Relaxed point defects in K6Pd3Br4Cl8 (Amm2)

Each is one defect in a periodic cell, named by the atoms that it adds and removes. Nearby atoms may have rearranged, and its site needn't be the most stable one. Unless it was free, the lattice is the bulk crystal's, which may come from another functional.

S in place of one Cl atom (Br12Cl23K18Pd9S, charge -1), relaxed in r2SCAN+rVV10:
63
Lattice="0 0 -9.6643 12.2383 0 0 0 -15.6308 -4.8321" pbc="T T T"
Cl 2.039 -13.365 -12.075
Cl 6.106 -13.316 -12.068
Cl 10.203 -13.316 -12.067
K 8.156 -12.956 -9.661
K 0.041 -8.065 -9.711
K 4.033 -8.069 -9.719
K 8.154 -7.945 -9.737
Br 2.042 -5.258 -9.67
Br 6.108 -5.278 -9.66
Br 10.203 -5.281 -9.661
K 0.01 -2.642 -9.651
K 4.066 -2.632 -9.657
K 8.159 -2.629 -9.653
K 0.042 -12.841 -9.64
K 4.027 -12.838 -9.642
S 2.033 -10.441 -9.553
Cl 6.213 -10.434 -9.596
Cl 10.094 -10.433 -9.593
Pd 2.036 -10.394 -7.267
Pd 6.16 -10.393 -7.262
Pd 10.149 -10.393 -7.26
Cl 2.041 -8.052 -7.282
Cl 6.147 -8.077 -7.295
Cl 10.164 -8.075 -7.291
Cl 2.034 -12.733 -7.213
Cl 6.146 -12.706 -7.231
Cl 10.166 -12.706 -7.228
Cl 2.039 -2.368 -7.245
Cl 6.119 -2.323 -7.237
Cl 10.196 -2.322 -7.235
Pd 2.039 -0.038 -7.244
Pd 6.112 0 -7.233
Pd 10.203 0 -7.231
Br 6.108 -15.629 -4.861
K 0.04 -7.734 -4.915
K 4.04 -7.732 -4.916
K 8.154 -7.665 -4.893
K 8.156 -13.005 -4.809
K 0.039 -12.938 -4.828
K 4.04 -12.942 -4.837
Br 6.142 -10.353 -4.819
Br 10.172 -10.354 -4.817
Cl 2.039 -5.177 -4.781
Cl 6.109 -5.201 -4.772
Cl 10.206 -5.202 -4.772
K 0.012 -2.69 -4.829
K 4.064 -2.692 -4.831
K 8.16 -2.693 -4.826
Br 2.039 -0.022 -4.792
Br 6.108 -0.002 -4.781
Br 10.203 -0.002 -4.779
Br 2.043 -10.355 -4.671
Cl 6.107 -7.551 -2.472
Cl 10.203 -7.552 -2.472
Cl 2.037 -7.494 -2.471
Pd 2.04 -5.195 -2.444
Pd 6.112 -5.241 -2.435
Pd 10.2 -5.242 -2.436
Cl 2.039 -2.875 -2.414
Cl 6.12 -2.925 -2.408
Cl 10.198 -2.927 -2.407
Br 2.036 -0.019 -0.04
Br 10.211 0.002 -0.027

S in place of one Cl atom (Br12Cl23K18Pd9S, charge +1, atomic moments summing to 1.5 μB), relaxed in r2SCAN+rVV10:
63
Lattice="0 0 -9.6643 12.2383 0 0 0 -15.6308 -4.8321" pbc="T T T"
Cl 2.042 -13.255 -12.059
Cl 6.217 -13.316 -12.058
Cl 10.096 -13.315 -12.058
Pd 2.04 -15.57 -12.049
K 4.16 -12.934 -9.769
K 12.158 -12.932 -9.775
K 4.088 -7.953 -9.762
K 12.226 -7.945 -9.757
K 8.158 -7.971 -9.741
Br 2.042 -5.289 -9.659
Br 6.117 -5.288 -9.656
Br 10.197 -5.287 -9.656
Br 2.039 -15.555 -9.595
K 8.158 -12.92 -9.589
Cl 2.035 -10.493 -9.637
Cl 6.102 -10.433 -9.594
Cl 10.216 -10.432 -9.594
K 8.159 -2.663 -9.646
K 4.082 -2.642 -9.647
K 12.236 -2.647 -9.641
Pd 2.035 -10.488 -7.29
Pd 6.075 -10.394 -7.26
Pd 10.239 -10.394 -7.26
Cl 2.04 -8.138 -7.305
Cl 6.107 -8.087 -7.303
Cl 10.208 -8.087 -7.3
Cl 6.009 -12.702 -7.227
Cl 10.31 -12.702 -7.227
S 2.029 -12.642 -7.212
Cl 2.039 -2.254 -7.217
Cl 6.114 -2.317 -7.227
Cl 10.202 -2.316 -7.226
Pd 6.151 -0.004 -7.224
Pd 10.167 -0.004 -7.224
K 8.156 -12.976 -4.874
K 8.157 -7.652 -4.904
K 4.089 -7.635 -4.895
K 12.227 -7.641 -4.893
Br 2.041 -15.575 -4.844
Br 2.038 -10.428 -4.833
Br 6.099 -10.342 -4.823
Br 10.216 -10.343 -4.822
Cl 2.039 -5.196 -4.767
Cl 6.119 -5.196 -4.761
Cl 10.197 -5.197 -4.762
K 4.084 -2.706 -4.814
K 8.158 -2.718 -4.817
K 12.232 -2.708 -4.812
Br 6.131 -0.004 -4.778
Br 10.184 -0.002 -4.778
K 4.165 -13.017 -4.688
K 12.151 -13.013 -4.682
Cl 2.039 -7.567 -2.48
Cl 6.123 -7.558 -2.471
Cl 10.191 -7.559 -2.472
Pd 2.04 -5.247 -2.434
Pd 6.118 -5.243 -2.429
Pd 10.197 -5.245 -2.43
Cl 2.041 -2.933 -2.398
Cl 6.116 -2.931 -2.395
Cl 10.202 -2.932 -2.396
Br 6.14 -0.008 -0.013
Br 10.179 -0.009 -0.013

S in place of one Cl atom (Br24Cl47K36Pd18S, atomic moments summing to 0.7 μB), relaxed in r2SCAN+rVV10:
126
Lattice="-12.2383 0 -9.6643 -12.2383 0 9.6643 -4.0794 15.6308 4.8321" pbc="T T T"
Pd -14.281 0.005 -7.23
Pd -10.202 0 -7.238
Cl -14.279 2.322 -7.232
K -12.241 7.653 -4.961
K -16.307 7.664 -4.89
Br -18.357 0.003 -4.773
Br -14.283 0.004 -4.776
Br -6.115 0.004 -4.777
K -16.318 2.695 -4.821
K -12.232 2.689 -4.828
K -8.16 2.685 -4.828
Cl -14.275 5.199 -4.764
Cl -10.189 5.19 -4.787
Br -14.275 10.352 -4.829
K -16.313 13.006 -4.814
S -10.22 7.467 -2.465
Cl -18.351 7.556 -2.464
Cl -14.228 7.559 -2.463
Cl -18.357 2.931 -2.4
Cl -14.275 2.935 -2.402
Cl -10.193 2.883 -2.408
Cl -6.121 2.933 -2.4
Pd -18.359 5.241 -2.431
Pd -14.26 5.245 -2.429
Pd -10.188 5.265 -2.432
Cl -18.359 13.318 -2.401
Cl -14.275 13.314 -2.401
K -20.391 7.974 -0.069
K -16.305 7.969 -0.079
Br -22.436 0.004 -0.035
Br -18.357 0.003 -0.027
Br -14.279 0.002 -0.026
Br -6.119 0.005 -0.023
Br -2.04 0.004 -0.027
K -20.399 2.631 0.014
K -16.312 2.629 0.017
K -12.23 2.626 0.007
K -8.17 2.623 0.011
K -4.078 2.631 0.019
Br -22.435 5.282 0.014
Br -18.353 5.28 0.009
Br -14.269 5.282 0.011
Br -10.199 5.281 0.021
Br -6.131 5.279 0.007
K -12.24 7.979 0.001
K -8.169 7.976 -0.015
K -20.401 12.939 0.006
K -16.316 12.947 0.008
K -12.237 12.947 0.013
Br -14.277 15.628 0.046
Cl -22.439 10.441 0.065
Cl -18.35 10.438 0.059
Cl -14.283 10.438 0.076
Cl -10.207 10.444 0.085
Pd -18.351 0.003 2.434
Pd -14.28 0.006 2.436
Pd -10.201 0.002 2.44
Pd -6.117 0.002 2.438
Cl -22.437 2.319 2.427
Cl -18.353 2.321 2.431
Cl -14.276 2.323 2.431
Cl -10.199 2.321 2.433
Cl -6.12 2.32 2.433
Cl -22.437 8.087 2.351
Cl -18.34 8.081 2.353
Cl -14.295 8.084 2.384
Cl -10.2 8.094 2.394
Cl -6.111 8.081 2.379
Pd -22.434 10.401 2.398
Pd -18.354 10.395 2.394
Pd -14.29 10.399 2.412
Pd -10.2 10.409 2.42
Pd -6.115 10.396 2.407
Cl -22.438 12.71 2.434
Cl -18.359 12.705 2.426
Cl -14.28 12.709 2.437
Cl -10.203 12.718 2.439
Cl -6.119 12.707 2.431
K -20.394 7.654 4.7
K -16.318 2.697 4.842
K -12.24 2.695 4.834
K -8.158 2.696 4.84
K -16.327 7.665 4.779
K -12.242 7.674 4.776
K -8.16 7.668 4.773
Br -22.432 10.35 4.838
Br -18.361 10.352 4.834
Br -6.118 10.358 4.847
K -24.477 13.005 4.848
K -20.4 13.004 4.842
K -8.161 13.008 4.845
Br -14.281 15.627 4.814
Br -14.282 0.005 4.89
Br -10.197 0.005 4.894
Cl -18.362 5.198 4.896
Cl -14.281 5.204 4.903
Cl -10.201 5.204 4.902
Cl -6.117 5.203 4.898
Br -14.283 10.361 4.852
Br -10.199 10.368 4.859
K -16.32 13.006 4.854
K -12.241 13.011 4.854
Pd -18.377 5.242 7.23
Pd -14.281 5.243 7.239
Pd -10.198 5.242 7.238
Cl -18.411 7.557 7.195
Cl -14.285 7.557 7.205
Cl -10.198 7.557 7.204
Cl -14.281 2.932 7.264
Cl -10.2 2.932 7.26
Cl -22.437 13.317 7.263
Cl -18.364 13.319 7.266
Cl -14.278 13.316 7.271
Cl -10.197 13.316 7.266
K -16.341 7.971 9.582
K -12.242 7.976 9.593
K -12.24 2.634 9.676
Br -14.285 5.283 9.678
Cl -18.36 10.439 9.736
Cl -14.287 10.438 9.724
K -20.404 12.94 9.674
K -16.319 12.946 9.673
K -12.236 12.942 9.672
Cl -14.299 8.082 12.013
Pd -14.286 10.396 12.06
Cl -14.276 12.706 12.09
